Relaxed crystal structures

Te2IBr (C2/m), relaxed in r2SCAN+D4:
{"group": "C2/m", "cell": {"a": 15.657, "b": 4.184, "c": 11.804, "beta": 129.06}, "sites": [["Te", "4i", 0.0873, 0, 0.3514], ["Te", "4i", 0.3015, 0, 0.6876], ["I", "4i", 0.3367, 0, 0.2969], ["Br", "4i", 0.085, 0, 0.9211]]}

SbTeI (C2/m), relaxed in r2SCAN+D4:
{"group": "C2/m", "cell": {"a": 13.987, "b": 4.263, "c": 9.435, "beta": 129.3}, "sites": [["Sb", "4i", 0.3683, 0, 0.2432], ["Te", "4i", 0.3223, 0, 0.9042], ["I", "4i", 0.0794, 0, 0.3637]]}

SbTeI (C2/m), relaxed in rev-vdW-DF2:
{"group": "C2/m", "cell": {"a": 13.794, "b": 4.253, "c": 9.267, "beta": 128.48}, "sites": [["Sb", "4i", 0.3664, 0, 0.2472], ["Te", "4i", 0.3267, 0, 0.904], ["I", "4i", 0.082, 0, 0.3655]]}

La2I2Br (C2/m), relaxed in r2SCAN+D4:
{"group": "C2/m", "cell": {"a": 17.06, "b": 4.35, "c": 11.56, "beta": 116.6}, "sites": [["La", "4i", 0.0897, 0, 0.9533], ["La", "4i", 0.6362, 0, 0.2861], ["Br", "4i", 0.7249, 0, 0.1118], ["I", "4i", 0.4435, 0, 0.272], ["I", "4i", 0.1517, 0, 0.5134]]}

Lu2I2Br (C2/m), relaxed in r2SCAN+D4:
{"group": "C2/m", "cell": {"a": 17.697, "b": 3.895, "c": 10.996, "beta": 120.54}, "sites": [["Lu", "4i", 0.0722, 0, 0.9594], ["Lu", "4i", 0.6233, 0, 0.2705], ["Br", "4i", 0.7066, 0, 0.1104], ["I", "4i", 0.4494, 0, 0.2688], ["I", "4i", 0.1621, 0, 0.5149]]}

LaTeI (Pmmn), relaxed in r2SCAN+D4:
{"group": "Pmmn", "origin": 1, "cell": {"a": 6.35, "b": 4.677, "c": 8.872}, "sites": [["La", "2b", 0, 0.5, 0.1496], ["Te", "2a", 0, 0, 0.8975], ["I", "2a", 0, 0, 0.3944]]}

ScTeI (Pmmn), relaxed in r2SCAN+D4:
{"group": "Pmmn", "origin": 1, "cell": {"a": 5.828, "b": 4.093, "c": 8.604}, "sites": [["Sc", "2b", 0, 0.5, 0.1282], ["Te", "2a", 0, 0, 0.8873], ["I", "2a", 0, 0, 0.3655]]}

Lu7Te8I5 (Cm), relaxed in r2SCAN+D4:
{"group": "Cm", "cell": {"a": 32.735, "b": 4.246, "c": 10.568, "beta": 100.86}, "sites": [["Lu", "2a", 0, 0, 0], ["Lu", "2a", 0.1512, 0, 0.7538], ["Lu", "2a", 0.3052, 0, 0.5219], ["Lu", "2a", 0.4599, 0, 0.2895], ["Lu", "2a", 0.8415, 0, 0.2057], ["Lu", "2a", 0.688, 0, 0.4366], ["Lu", "2a", 0.5345, 0, 0.6651], ["Te", "2a", 0.0707, 0, 0.8544], ["Te", "2a", 0.2257, 0, 0.6265], ["Te", "2a", 0.3793, 0, 0.3937], ["Te", "2a", 0.9208, 0, 0.1023], ["Te", "2a", 0.7671, 0, 0.3337], ["Te", "2a", 0.6134, 0, 0.5642], ["Te", "2a", 0.5357, 0, 0.175], ["Te", "2a", -0.0062, 0, 0.4854], ["I", "2a", 0.4587, 0, 0.7984], ["I", "2a", 0.6872, 0, 0.9395], ["I", "2a", 0.8421, 0, 0.7078], ["I", "2a", 0.3044, 0, 0.0207], ["I", "2a", 0.1511, 0, 0.2526]]}

Lu3Te4 (C2/m), relaxed in r2SCAN+D4:
{"group": "C2/m", "cell": {"a": 14.055, "b": 4.239, "c": 7.332, "beta": 100.75}, "sites": [["Lu", "2a", 0, 0, 0], ["Lu", "4i", 0.2523, 0, 0.7466], ["Te", "4i", 0.1224, 0, 0.3758], ["Te", "4i", 0.3771, 0, 0.1326]]}
